Relaxed structures: Fr2MoCl6

One point defect at a time was put into Fr2MoCl6: Cl vacancy; Mo vacancy; Fr vacancy. The perfect cell has 36 atoms. Its lattice was held, and the atoms relaxed.

Fr2MoCl6 (Fm-3m), spin-polarized, relaxed in r2SCAN:
{"group": "Fm-3m", "cell": {"a": 10.525}, "sites": [["Cl", "24e", 0, 0, 0.2277], ["Fr", "8c", 0.25, 0.25, 0.25], ["Mo", "4a", 0, 0, 0]]}

Fr2MoCl6 (Fm-3m), spin-polarized, relaxed in PBEsol:
{"group": "Fm-3m", "cell": {"a": 10.352}, "sites": [["Cl", "24e", 0, 0, 0.2295], ["Fr", "8c", 0.25, 0.25, 0.25], ["Mo", "4a", 0, 0, 0]]}

Fr2MoCl6 (Fm-3m), spin-polarized, relaxed in r2SCAN+D3(BJ):
{"group": "Fm-3m", "cell": {"a": 10.384}, "sites": [["Cl", "24e", 0, 0, 0.2306], ["Fr", "8c", 0.25, 0.25, 0.25], ["Mo", "4a", 0, 0, 0]]}

A neutral Cl vacancy in Fr2MoCl6 (Fm-3m), 36-atom cell, spin-polarized, relaxed in r2SCAN:
{"group": "P4mm", "cell": {"a": 10.525, "c": 10.525}, "sites": [["Cl", "1a", 0, 0, 0.2313], ["Cl", "1a", 0, 0, 0.7687], ["Cl", "1b", 0.5, 0.5, 0.758], ["Cl", "2c", 0, 0.5, 0.2723], ["Cl", "2c", 0, 0.5, 0.7261], ["Cl", "4e", 0, 0.2271, 0.0001], ["Cl", "4e", 0, 0.2732, 0.5005], ["Cl", "4f", 0.2312, 0.5, 0.4979], ["Cl", "4f", 0.2741, 0.5, 0.0095], ["Fr", "4d", 0.2455, 0.2455, 0.2532], ["Fr", "4d", 0.2492, 0.2492, 0.7491], ["Mo", "1a", 0, 0, 0.9995], ["Mo", "1b", 0.5, 0.5, 0.9773], ["Mo", "2c", 0, 0.5, 0.4991]]}

A neutral Cl vacancy in Fr2MoCl6 (Fm-3m), 36-atom cell, spin-polarized, relaxed in PBEsol:
{"group": "P4mm", "cell": {"a": 10.352, "c": 10.352}, "sites": [["Cl", "1a", 0, 0, 0.231], ["Cl", "1a", 0, 0, 0.7695], ["Cl", "1b", 0.5, 0.5, 0.7517], ["Cl", "2c", 0, 0.5, 0.2702], ["Cl", "2c", 0, 0.5, 0.7304], ["Cl", "4e", 0, 0.2301, 0.0004], ["Cl", "4e", 0, 0.2697, 0.5012], ["Cl", "4f", 0.2301, 0.5, 0.4986], ["Cl", "4f", 0.2755, 0.5, 0.0085], ["Fr", "4d", 0.2425, 0.2425, 0.2535], ["Fr", "4d", 0.2461, 0.2461, 0.7494], ["Mo", "1a", 0, 0, 0.9997], ["Mo", "1b", 0.5, 0.5, 0.9705], ["Mo", "2c", 0, 0.5, 0.5004]]}

A neutral Cl vacancy in Fr2MoCl6 (Fm-3m), 36-atom cell, spin-polarized, relaxed in r2SCAN+D3(BJ):
{"group": "P4mm", "cell": {"a": 10.384, "c": 10.384}, "sites": [["Cl", "1a", 0, 0, 0.2341], ["Cl", "1a", 0, 0, 0.7659], ["Cl", "1b", 0.5, 0.5, 0.7557], ["Cl", "2c", 0, 0.5, 0.2695], ["Cl", "2c", 0, 0.5, 0.7292], ["Cl", "4e", 0, 0.2301, 0], ["Cl", "4e", 0, 0.2702, 0.5007], ["Cl", "4f", 0.2341, 0.5, 0.4979], ["Cl", "4f", 0.2713, 0.5, 0.0094], ["Fr", "4d", 0.246, 0.246, 0.2534], ["Fr", "4d", 0.2495, 0.2495, 0.7491], ["Mo", "1a", 0, 0, 0.9994], ["Mo", "1b", 0.5, 0.5, 0.9777], ["Mo", "2c", 0, 0.5, 0.4993]]}

A neutral Mo vacancy in Fr2MoCl6 (Fm-3m), 36-atom cell, spin-polarized, relaxed in r2SCAN:
{"group": "Pm-3m", "cell": {"a": 10.525}, "sites": [["Cl", "6e", 0, 0, 0.2947], ["Cl", "6f", 0.2239, 0.5, 0.5], ["Cl", "12h", 0, 0.2779, 0.5], ["Fr", "8g", 0.229, 0.229, 0.229], ["Mo", "3c", 0, 0.5, 0.5]]}

A neutral Mo vacancy in Fr2MoCl6 (Fm-3m), 36-atom cell, spin-polarized, relaxed in PBEsol:
{"group": "Pm-3m", "cell": {"a": 10.352}, "sites": [["Cl", "6e", 0, 0, 0.2995], ["Cl", "6f", 0.2252, 0.5, 0.5], ["Cl", "12h", 0, 0.2758, 0.5], ["Fr", "8g", 0.2248, 0.2248, 0.2248], ["Mo", "3c", 0, 0.5, 0.5]]}

A neutral Mo vacancy in Fr2MoCl6 (Fm-3m), 36-atom cell, spin-polarized, relaxed in r2SCAN+D3(BJ):
{"group": "Pm-3m", "cell": {"a": 10.384}, "sites": [["Cl", "6e", 0, 0, 0.2925], ["Cl", "6f", 0.2272, 0.5, 0.5], ["Cl", "12h", 0, 0.275, 0.5], ["Fr", "8g", 0.2316, 0.2316, 0.2316], ["Mo", "3c", 0, 0.5, 0.5]]}

A neutral Fr vacancy in Fr2MoCl6 (Fm-3m), 36-atom cell, spin-polarized, relaxed in r2SCAN:
{"group": "P-43m", "cell": {"a": 10.525}, "sites": [["Cl", "12i", 0.0242, 0.2513, 0.7487], ["Cl", "12i", 0.2513, 0.2513, 0.5232], ["Fr", "1b", 0.5, 0.5, 0.5], ["Fr", "3c", 0, 0.5, 0.5], ["Fr", "3d", 0, 0, 0.5], ["Mo", "4e", 0.2484, 0.2484, 0.7516]]}

A neutral Fr vacancy in Fr2MoCl6 (Fm-3m), 36-atom cell, spin-polarized, relaxed in PBEsol:
{"group": "P-43m", "cell": {"a": 10.352}, "sites": [["Cl", "12i", 0.0226, 0.2515, 0.7485], ["Cl", "12i", 0.2508, 0.2508, 0.5212], ["Fr", "1b", 0.5, 0.5, 0.5], ["Fr", "3c", 0, 0.5, 0.5], ["Fr", "3d", 0, 0, 0.5], ["Mo", "4e", 0.2487, 0.2487, 0.7513]]}

A neutral Fr vacancy in Fr2MoCl6 (Fm-3m), 36-atom cell, spin-polarized, relaxed in r2SCAN+D3(BJ):
{"group": "P-43m", "cell": {"a": 10.384}, "sites": [["Cl", "12i", 0.0203, 0.2499, 0.7501], ["Cl", "12i", 0.2506, 0.2506, 0.5213], ["Fr", "1b", 0.5, 0.5, 0.5], ["Fr", "3c", 0, 0.5, 0.5], ["Fr", "3d", 0, 0, 0.5], ["Mo", "4e", 0.2472, 0.2472, 0.7528]]}
